Relaxed structures from a DFT study of cyclo[C(CH2CH3)(SiI2)CHCHCHCH] adsorbed on Ni-terminated δ-Ni2Si(100) (axes b < a < c)

They can include metastable forms and reference structures, such as a clean host or a free molecule. Learned potentials proposed many of the starting structures, and made any amorphous part.

A slab (C7H9I2Ni72Si37), relaxed in rev-vdW-DF2 with the first 48 atoms held:
127
Lattice="13.1821 0 0 -5.6624 11.904 0 0 0 25" pbc="T T F"
Ni -0.02 1.707 6
Ni 10.021 3.691 6
Ni 6.881 5.675 6
Ni 3.74 7.659 6
Ni 0.599 9.643 6
Ni -2.542 11.627 6
Ni 4.464 1.849 6.646
Ni 1.323 3.833 6.646
Ni -1.818 5.817 6.646
Ni 8.223 7.801 6.646
Ni 5.083 9.785 6.646
Ni 1.942 11.769 6.646
Si 8.826 1.8 6.872
Si 5.686 3.784 6.872
Si 2.545 5.768 6.872
Si -0.596 7.752 6.872
Si -3.737 9.736 6.872
Si 6.305 11.72 6.872
Si 2.235 1.8 7.232
Si -0.905 3.784 7.232
Si 9.136 5.768 7.232
Si 5.995 7.752 7.232
Si 2.854 9.736 7.232
Si -0.286 11.72 7.232
Ni 11.055 1.849 7.459
Ni 7.914 3.833 7.459
Ni 4.773 5.817 7.459
Ni 1.632 7.801 7.459
Ni -1.508 9.785 7.459
Ni -4.649 11.769 7.459
Ni 6.571 1.707 8.104
Ni 3.43 3.691 8.104
Ni 0.289 5.675 8.104
Ni -2.851 7.659 8.104
Ni 7.19 9.643 8.104
Ni 4.049 11.627 8.104
Ni 3.47 0.277 8.508
Ni 0.33 2.261 8.508
Ni 10.371 4.245 8.508
Ni 7.23 6.229 8.508
Ni 4.09 8.213 8.508
Ni 0.949 10.197 8.508
Ni 12.169 0.135 9.154
Ni 9.028 2.119 9.154
Ni 5.887 4.103 9.154
Ni 2.747 6.087 9.154
Ni -0.394 8.071 9.154
Ni -3.535 10.055 9.154
Si 7.804 0.184 9.302
Si 4.656 2.171 9.338
Si 5.294 10.095 9.304
Si 1.516 4.155 9.364
Si -1.613 6.141 9.364
Si 8.436 8.117 9.364
Si 8.11 4.143 9.711
Si 1.195 0.148 9.789
Si 11.229 2.148 9.762
Si 4.957 6.102 9.785
Si 1.806 8.081 9.79
Si -1.323 10.075 9.79
Ni 5.577 0.128 9.922
Ni 2.409 2.086 9.935
Ni -0.731 4.073 9.94
Ni 9.324 6.056 9.945
Ni 6.187 8.031 9.919
Ni 3.045 10.034 9.875
Ni 3.72 4.218 10.514
Ni 0.614 6.193 10.543
Ni -2.522 8.178 10.539
Ni 7.537 10.138 10.53
Ni 10.063 0.242 10.578
Ni 6.924 2.323 10.636
Ni 3.768 7.727 11.041
Ni -2.487 11.687 11.042
Ni -0.066 1.728 11.062
Ni 9.946 3.681 11.073
Ni 6.934 5.608 11.07
Ni 0.639 9.709 11.051
Ni 5.065 9.771 11.523
Ni 1.951 11.762 11.534
Ni 4.487 1.809 11.573
Ni 1.285 3.781 11.595
Ni -1.847 5.766 11.587
Ni 8.188 7.748 11.594
Si 8.766 1.767 12.014
Si 5.651 3.738 12.068
Si 6.286 11.65 12.115
Ni 4.725 5.8 12.184
Si 5.97 7.726 12.245
Ni 1.608 7.767 12.224
Si 2.839 9.717 12.174
Ni -1.522 9.753 12.216
Ni -4.636 11.722 12.204
Si 2.238 1.775 12.264
Si -0.947 3.748 12.273
Si 2.464 5.67 12.312
Si 9.127 5.735 12.265
Si -0.654 7.656 12.304
Si -3.789 9.626 12.31
Si -0.262 11.701 12.259
Ni 10.986 1.814 12.38
Ni 7.926 3.84 12.708
Ni 3.43 3.644 12.856
Ni 0.242 5.616 12.906
Ni -2.878 7.603 12.904
Ni 7.141 9.61 12.873
Ni 6.612 1.651 13.03
Ni 4.054 11.583 12.998
Si 10.182 1.412 14.455
C 7.064 3.921 14.627
H 6.568 4.891 14.684
C 6.362 2.635 14.818
C 8.451 3.704 14.762
C 7.328 1.629 15.023
H 9.166 4.496 14.992
H 5.301 2.56 15.059
C 8.675 2.297 15.294
H 7.106 0.645 15.439
I 4.039 10.754 15.402
I -0.902 1.916 15.77
C 8.897 2.384 16.846
H 9.807 2.98 17.016
H 9.117 1.369 17.214
H 7.491 3.997 17.334
H 6.836 2.365 17.603
C 7.746 2.978 17.659
H 8.045 3.035 18.715

A slab (C7H9I2Ni72Si37), relaxed in rev-vdW-DF2 with the first 48 atoms held:
127
Lattice="13.1821 0 0 -5.6624 11.904 0 0 0 25" pbc="T T F"
Ni -0.02 1.707 6
Ni 10.021 3.691 6
Ni 6.881 5.675 6
Ni 3.74 7.659 6
Ni 0.599 9.643 6
Ni -2.542 11.627 6
Ni 4.464 1.849 6.646
Ni 1.323 3.833 6.646
Ni -1.818 5.817 6.646
Ni 8.223 7.801 6.646
Ni 5.083 9.785 6.646
Ni 1.942 11.769 6.646
Si 8.826 1.8 6.872
Si 5.686 3.784 6.872
Si 2.545 5.768 6.872
Si -0.596 7.752 6.872
Si -3.737 9.736 6.872
Si 6.305 11.72 6.872
Si 2.235 1.8 7.232
Si -0.905 3.784 7.232
Si 9.136 5.768 7.232
Si 5.995 7.752 7.232
Si 2.854 9.736 7.232
Si -0.286 11.72 7.232
Ni 11.055 1.849 7.459
Ni 7.914 3.833 7.459
Ni 4.773 5.817 7.459
Ni 1.632 7.801 7.459
Ni -1.508 9.785 7.459
Ni -4.649 11.769 7.459
Ni 6.571 1.707 8.104
Ni 3.43 3.691 8.104
Ni 0.289 5.675 8.104
Ni -2.851 7.659 8.104
Ni 7.19 9.643 8.104
Ni 4.049 11.627 8.104
Ni 3.47 0.277 8.508
Ni 0.33 2.261 8.508
Ni 10.371 4.245 8.508
Ni 7.23 6.229 8.508
Ni 4.09 8.213 8.508
Ni 0.949 10.197 8.508
Ni 12.169 0.135 9.154
Ni 9.028 2.119 9.154
Ni 5.887 4.103 9.154
Ni 2.747 6.087 9.154
Ni -0.394 8.071 9.154
Ni -3.535 10.055 9.154
Si 1.519 4.147 9.316
Si 8.431 8.111 9.274
Si 5.279 10.114 9.308
Si 7.8 0.193 9.366
Si 4.669 2.163 9.364
Si -1.616 6.134 9.364
Si 4.974 6.128 9.713
Si 1.826 8.12 9.7
Si 1.195 0.159 9.772
Si 11.229 2.138 9.785
Si 8.086 4.113 9.8
Si -1.314 10.058 9.795
Ni 5.553 0.095 9.945
Ni 2.426 2.105 9.932
Ni -0.716 4.089 9.934
Ni 9.32 6.048 9.909
Ni 6.183 8.058 9.879
Ni 3.045 10.038 9.928
Ni 6.896 2.212 10.537
Ni 10.019 0.239 10.593
Ni 3.879 4.263 10.58
Ni 0.601 6.335 10.584
Ni -2.513 8.143 10.557
Ni 7.499 10.15 10.589
Ni 10.068 3.756 11.046
Ni 3.706 7.632 10.999
Ni -0.01 1.742 11.052
Ni 6.773 5.649 11.121
Ni 0.652 9.521 11.106
Ni -2.509 11.693 11.052
Ni 1.286 3.793 11.542
Ni 8.187 7.739 11.469
Ni 4.433 1.867 11.606
Ni -1.821 5.832 11.626
Ni 5.07 9.707 11.557
Ni 1.9 11.711 11.601
Si 2.49 5.708 11.819
Si -3.769 9.683 11.955
Si 6.281 11.682 12.023
Si 5.958 7.622 12.125
Ni 11.015 1.839 12.244
Ni 7.902 3.774 12.229
Si 9.125 5.712 12.217
Si 2.792 9.694 12.215
Ni -1.525 9.758 12.213
Ni -4.664 11.735 12.231
Si 8.748 1.679 12.255
Si 2.222 1.809 12.277
Si 5.618 3.743 12.29
Si -0.91 3.798 12.278
Si -0.621 7.678 12.292
Si -0.318 11.712 12.274
Ni 4.647 5.866 12.621
Ni 1.731 7.735 12.665
Ni 6.522 1.676 12.899
Ni 3.344 3.729 12.93
Ni 0.349 5.632 12.932
Ni -2.994 7.662 12.956
Ni 7.064 9.444 13.025
Ni 4.061 11.502 13.004
Si 4.937 9.519 13.9
C 3.434 5.752 14.337
C 2.16 6.552 14.357
C 4.537 6.664 14.495
C 2.507 7.935 14.546
H 3.436 4.75 14.817
H 1.258 6.106 14.825
I 8.589 8.418 14.839
C 3.999 8.048 14.852
H 5.476 6.348 14.961
H 1.826 8.637 15.038
I 4.714 11.69 15.482
C 4.198 8.258 16.391
H 5.278 8.39 16.583
H 3.717 9.209 16.666
H 4.171 6.187 17.124
H 2.579 6.982 17.135
C 3.656 7.144 17.288
H 3.802 7.421 18.342

A slab (C7H9I2Ni72Si37), relaxed in rev-vdW-DF2 with the first 48 atoms held:
127
Lattice="13.1821 0 0 -5.6624 11.904 0 0 0 25" pbc="T T F"
Ni -0.02 1.707 6
Ni 10.021 3.691 6
Ni 6.881 5.675 6
Ni 3.74 7.659 6
Ni 0.599 9.643 6
Ni -2.542 11.627 6
Ni 4.464 1.849 6.646
Ni 1.323 3.833 6.646
Ni -1.818 5.817 6.646
Ni 8.223 7.801 6.646
Ni 5.083 9.785 6.646
Ni 1.942 11.769 6.646
Si 8.826 1.8 6.872
Si 5.686 3.784 6.872
Si 2.545 5.768 6.872
Si -0.596 7.752 6.872
Si -3.737 9.736 6.872
Si 6.305 11.72 6.872
Si 2.235 1.8 7.232
Si -0.905 3.784 7.232
Si 9.136 5.768 7.232
Si 5.995 7.752 7.232
Si 2.854 9.736 7.232
Si -0.286 11.72 7.232
Ni 11.055 1.849 7.459
Ni 7.914 3.833 7.459
Ni 4.773 5.817 7.459
Ni 1.632 7.801 7.459
Ni -1.508 9.785 7.459
Ni -4.649 11.769 7.459
Ni 6.571 1.707 8.104
Ni 3.43 3.691 8.104
Ni 0.289 5.675 8.104
Ni -2.851 7.659 8.104
Ni 7.19 9.643 8.104
Ni 4.049 11.627 8.104
Ni 3.47 0.277 8.508
Ni 0.33 2.261 8.508
Ni 10.371 4.245 8.508
Ni 7.23 6.229 8.508
Ni 4.09 8.213 8.508
Ni 0.949 10.197 8.508
Ni 12.169 0.135 9.154
Ni 9.028 2.119 9.154
Ni 5.887 4.103 9.154
Ni 2.747 6.087 9.154
Ni -0.394 8.071 9.154
Ni -3.535 10.055 9.154
Si 7.803 0.182 9.295
Si 4.655 2.171 9.342
Si 5.292 10.094 9.308
Si 1.513 4.155 9.372
Si -1.61 6.137 9.37
Si 8.436 8.117 9.364
Si 8.105 4.143 9.712
Si 1.198 0.146 9.787
Si 11.234 2.151 9.759
Si 4.954 6.104 9.787
Si 1.806 8.079 9.788
Si -1.32 10.072 9.793
Ni 5.575 0.127 9.918
Ni 2.41 2.086 9.937
Ni 9.324 6.057 9.94
Ni 6.187 8.032 9.917
Ni 3.047 10.037 9.884
Ni -0.731 4.069 9.959
Ni 3.719 4.219 10.517
Ni 0.611 6.187 10.541
Ni -2.518 8.175 10.54
Ni 7.532 10.138 10.529
Ni 10.073 0.254 10.571
Ni 6.916 2.319 10.633
Ni 3.767 7.736 11.042
Ni -2.48 11.686 11.04
Ni -0.052 1.72 11.054
Ni 9.943 3.688 11.056
Ni 6.931 5.616 11.066
Ni 0.647 9.704 11.057
Ni 5.054 9.787 11.531
Ni 1.953 11.754 11.523
Ni 4.495 1.806 11.58
Ni 1.286 3.776 11.605
Ni -1.847 5.76 11.595
Ni 8.184 7.752 11.594
Si 8.768 1.769 11.986
Si 5.65 3.74 12.069
Si 6.291 11.652 12.119
Ni 4.727 5.805 12.185
Si 5.963 7.741 12.244
Ni 1.602 7.753 12.221
Si 2.83 9.7 12.207
Ni -1.52 9.751 12.217
Ni -4.63 11.72 12.199
Si 2.245 1.772 12.267
Si -0.943 3.743 12.309
Si 2.468 5.664 12.313
Si 9.126 5.739 12.254
Si -0.657 7.654 12.304
Si -3.785 9.626 12.308
Si -0.253 11.698 12.26
Ni 11.003 1.829 12.366
Ni 7.925 3.838 12.682
Ni 3.436 3.642 12.861
Ni 0.245 5.616 12.907
Ni -2.88 7.602 12.905
Ni 7.145 9.616 12.873
Ni 6.631 1.647 13.033
Ni 4.05 11.632 12.993
Si 10.254 1.427 14.401
C 7.095 3.91 14.62
C 8.491 3.719 14.719
H 6.583 4.871 14.679
C 6.424 2.614 14.835
H 9.194 4.53 14.907
I 3.314 10.14 14.932
C 7.414 1.628 15.016
H 5.37 2.516 15.097
C 8.758 2.326 15.266
H 7.223 0.637 15.431
I 12.092 0.851 16.014
C 8.932 2.429 16.821
H 10.849 3.503 16.767
H 9.249 1.444 17.2
H 7.931 2.62 17.245
H 9.451 4.52 17.187
C 9.89 3.52 17.305
H 10.113 3.377 18.372
